Relaxed crystal structures

Y2ZrN3 (P-3m1), relaxed in r2SCAN:
{"group": "P-3m1", "cell": {"a": 3.366, "c": 8.322}, "sites": [["Zr", "1a", 0, 0, 0], ["N", "2d", "1/3", "2/3", 0.1513], ["Y", "2d", "2/3", "1/3", 0.3306], ["N", "1b", 0, 0, 0.5]]}

Y2NS (R-3m), relaxed in r2SCAN:
{"group": "R-3m", "cell": {"a": 3.626, "c": 18.68}, "sites": [["N", "3a", 0, 0, 0], ["S", "3b", 0, 0, 0.5], ["Y", "6c", 0, 0, 0.2636]]}

Y3N2S (P-3m1), relaxed in r2SCAN:
{"group": "P-3m1", "cell": {"a": 3.566, "c": 9.085}, "sites": [["Y", "1a", 0, 0, 0], ["N", "2d", "1/3", "2/3", 0.1598], ["Y", "2d", "2/3", "1/3", 0.2949], ["S", "1b", 0, 0, 0.5]]}

Y3N2S (P-3m1), relaxed in PBEsol:
{"group": "P-3m1", "cell": {"a": 3.53, "c": 9.004}, "sites": [["Y", "1a", 0, 0, 0], ["N", "2d", "1/3", "2/3", 0.1595], ["Y", "2d", "2/3", "1/3", 0.2954], ["S", "1b", 0, 0, 0.5]]}

Y2NBr2 (P-3m1), relaxed in r2SCAN:
{"group": "P-3m1", "cell": {"a": 3.662, "c": 9.944}, "sites": [["N", "1a", 0, 0, 0], ["Y", "2d", "1/3", "2/3", 0.1291], ["Br", "2d", "2/3", "1/3", 0.3241]]}

Y4NbN5 (C2/m), relaxed in r2SCAN:
{"group": "C2/m", "cell": {"a": 11.204, "b": 3.367, "c": 8.277, "beta": 119.69}, "sites": [["Nb", "2a", 0, 0, 0], ["Y", "4i", 0.1996, 0, 0.8052], ["Y", "4i", 0.4004, 0, 0.6035], ["N", "4i", 0.1891, 0, 0.2795], ["N", "4i", 0.5907, 0, 0.9075], ["N", "2c", 0, 0, 0.5]]}

Y5N3S2 (R-3m), relaxed in r2SCAN:
{"group": "R-3m", "cell": {"a": 3.587, "c": 45.999}, "sites": [["N", "3a", 0, 0, 0], ["Y", "6c", 0, 0, 0.3049], ["S", "6c", 0, 0, 0.4017], ["Y", "6c", 0, 0, 0.1085], ["N", "6c", 0, 0, 0.1981], ["Y", "3b", 0, 0, 0.5]]}

Y3N2S (P-3m1), relaxed in r2SCAN:
{"group": "P-3m1", "cell": {"a": 3.567, "c": 18.156}, "sites": [["N", "1a", 0, 0, 0], ["Y", "2d", "1/3", "2/3", 0.0721], ["S", "2d", "2/3", "1/3", 0.1738], ["Y", "2c", 0, 0, 0.2759], ["N", "2d", "1/3", "2/3", 0.3425], ["Y", "2d", "2/3", "1/3", 0.4257], ["N", "1b", 0, 0, 0.5]]}

Y14N9S5 (R-3m), relaxed in r2SCAN:
{"group": "R-3m", "cell": {"a": 3.573, "c": 127.778}, "sites": [["S", "3a", 0, 0, 0], ["Y", "6c", 0, 0, 0.3189], ["N", "6c", 0, 0, 0.358], ["Y", "6c", 0, 0, 0.0349], ["S", "6c", 0, 0, 0.284], ["Y", "6c", 0, 0, 0.3972], ["N", "6c", 0, 0, 0.0733], ["Y", "6c", 0, 0, 0.2482], ["N", "6c", 0, 0, 0.429], ["Y", "6c", 0, 0, 0.1062], ["N", "6c", 0, 0, 0.2153], ["Y", "6c", 0, 0, 0.4608], ["S", "6c", 0, 0, 0.142], ["Y", "6c", 0, 0, 0.1769], ["N", "3b", 0, 0, 0.5]]}
